Relaxed crystal structures

Ca3La2Sb3O14 (C2/m), relaxed in r2SCAN:
{"group": "C2/m", "cell": {"a": 12.985, "b": 7.565, "c": 7.495, "beta": 125.04}, "sites": [["Ca", "2a", 0, 0, 0], ["Ca", "2b", 0, 0.5, 0], ["Ca", "2c", 0, 0, 0.5], ["La", "4f", 0.25, 0.25, 0.5], ["Sb", "2d", 0, 0.5, 0.5], ["Sb", "4e", 0.25, 0.25, 0], ["O", "4i", 0.1225, 0, 0.3785], ["O", "4i", 0.1917, 0, 0.906], ["O", "4i", 0.4078, 0, 0.634], ["O", "8j", 0.1151, 0.3006, 0.6838], ["O", "8j", 0.1355, 0.2628, 0.0874]]}

CaPd3O4 (Pm-3n), relaxed in r2SCAN:
{"group": "Pm-3n", "cell": {"a": 5.762}, "sites": [["Ca", "2a", 0, 0, 0], ["Pd", "6c", 0.25, 0, 0.5], ["O", "8e", 0.25, 0.25, 0.25]]}

Ca3Cu2O5 (Immm), relaxed in r2SCAN:
{"group": "Immm", "cell": {"a": 3.215, "b": 3.801, "c": 19.801}, "sites": [["Ca", "2a", 0, 0, 0], ["Ca", "4i", 0, 0, 0.188], ["Cu", "4i", 0, 0, 0.4024], ["O", "2c", 0.5, 0.5, 0], ["O", "4i", 0, 0, 0.3046], ["O", "4j", 0.5, 0, 0.0961]]}

Ca2CuO3 (Immm), relaxed in r2SCAN:
{"group": "Immm", "cell": {"a": 3.248, "b": 3.774, "c": 12.142}, "sites": [["Ca", "4i", 0, 0, 0.3504], ["Cu", "2a", 0, 0, 0], ["O", "2d", 0.5, 0, 0.5], ["O", "4i", 0, 0, 0.1604]]}

K3Ca(BO3)2 (P-3m1), relaxed in r2SCAN:
{"group": "P-3m1", "cell": {"a": 5.607, "c": 6.772}, "sites": [["K", "1a", 0, 0, 0], ["K", "2d", "1/3", "2/3", 0.2723], ["Ca", "1b", 0, 0, 0.5], ["B", "2d", "1/3", "2/3", 0.7122], ["O", "6i", 0.1921, 0.8079, 0.7101]]}

K3Ca(BO3)2 (C2/m), relaxed in r2SCAN:
{"group": "C2/m", "cell": {"a": 9.614, "b": 5.606, "c": 6.662, "beta": 98.8}, "sites": [["K", "2a", 0, 0, 0], ["K", "4i", 0.3309, 0, 0.2551], ["Ca", "2c", 0, 0, 0.5], ["B", "4i", 0.3334, 0, 0.7128], ["O", "4i", 0.2011, 0, 0.766], ["O", "8j", 0.4008, 0.2107, 0.6844]]}
